Relaxed structures from a DFT study of the gas-phase ligand exchange Rh(CH2CHCHCH2)Cp + Al(CH3)3 → Rh(CH2CHCHCH2)(CH3) + Al(CH3)2Cp

They can include metastable forms and fragments. Learned potentials proposed many of the starting structures.

A free molecule (5 C, 9 H and 1 Rh atoms, singlet), relaxed in ωB97X-D3(BJ):
15
pbc="F F F"
Rh -0.504 -0.308 0.488
C 0.685 1.301 1.559
H 1.659 0.806 1.573
H 0.372 1.752 2.505
C 0.099 1.76 0.383
H -0.678 2.53 0.423
C 0.249 1.028 -0.858
H -0.344 1.331 -1.725
C 1.047 -0.155 -0.865
H 1.993 -0.203 -0.313
H 1.022 -0.775 -1.767
C -1.274 -2.001 -0.294
H -0.808 -2.471 -1.175
H -1.162 -2.713 0.559
H -2.356 -1.881 -0.492

The reactants' complex (1 Al, 12 C, 20 H and 1 Rh atoms, singlet), relaxed in ωB97X-D3(BJ):
34
pbc="F F F"
Rh -0.523 0.614 0.885
C -1.219 1.503 -0.93
H -2.226 1.234 -1.26
H -0.47 1.477 -1.723
C -1.113 2.468 0.119
H -1.99 2.957 0.552
C 0.153 2.59 0.777
H 0.221 3.169 1.702
C 1.21 1.739 0.33
H 1.435 1.665 -0.735
H 2.087 1.651 0.978
C -1.943 -0.985 1.378
H -2.75 -1.282 0.71
C -0.62 -1.531 1.373
H -0.264 -2.345 0.751
C 0.126 -0.85 2.386
H 1.176 -1.023 2.619
C -0.75 0.065 3.052
H -0.477 0.724 3.875
C -2.028 -0.021 2.431
H -2.91 0.562 2.693
Al 0.719 -0.796 -1.241
C -0.814 -1.857 -1.917
H -1.633 -1.199 -2.258
H -0.479 -2.417 -2.81
H -1.257 -2.597 -1.231
C 1.475 0.294 -2.724
H 2.38 0.875 -2.475
H 0.795 0.958 -3.283
H 1.805 -0.473 -3.452
C 2.215 -1.665 -0.271
H 1.956 -2.462 0.445
H 2.891 -2.121 -1.019
H 2.822 -0.92 0.275

An intermediate (1 Al, 12 C, 20 H and 1 Rh atoms, singlet), relaxed in ωB97X-D3(BJ):
34
pbc="F F F"
Rh -0.846 0.434 -0.75
C -2.974 0.833 -0.728
H -3.672 0.07 -0.37
H -3.172 1.206 -1.737
C -2.298 1.607 0.229
H -2.456 1.453 1.3
C -1.184 2.426 -0.183
H -0.549 2.869 0.587
C -0.807 2.418 -1.539
H -1.549 2.4 -2.343
H 0.151 2.872 -1.808
C -1.272 -1.863 -0.779
H -2.205 -1.773 -1.34
C -0.139 -2.638 -1.185
H 0.026 -3.032 -2.189
C 0.726 -2.756 -0.108
H 1.695 -3.259 -0.114
C 0.191 -2.025 1.003
H 0.477 -2.169 2.05
C -1.09 -1.504 0.584
H -1.854 -1.131 1.266
Al 1.185 -0.126 0.78
C 3.123 -0.469 0.929
H 3.363 -0.826 1.946
H 3.52 -1.212 0.218
H 3.703 0.461 0.783
C 0.642 1.062 2.269
H 1.056 2.08 2.152
H 1.088 0.663 3.199
H -0.441 1.161 2.448
C 1.186 0.214 -1.402
H 1.789 -0.707 -1.362
H 0.725 0.178 -2.409
H 1.863 1.083 -1.397
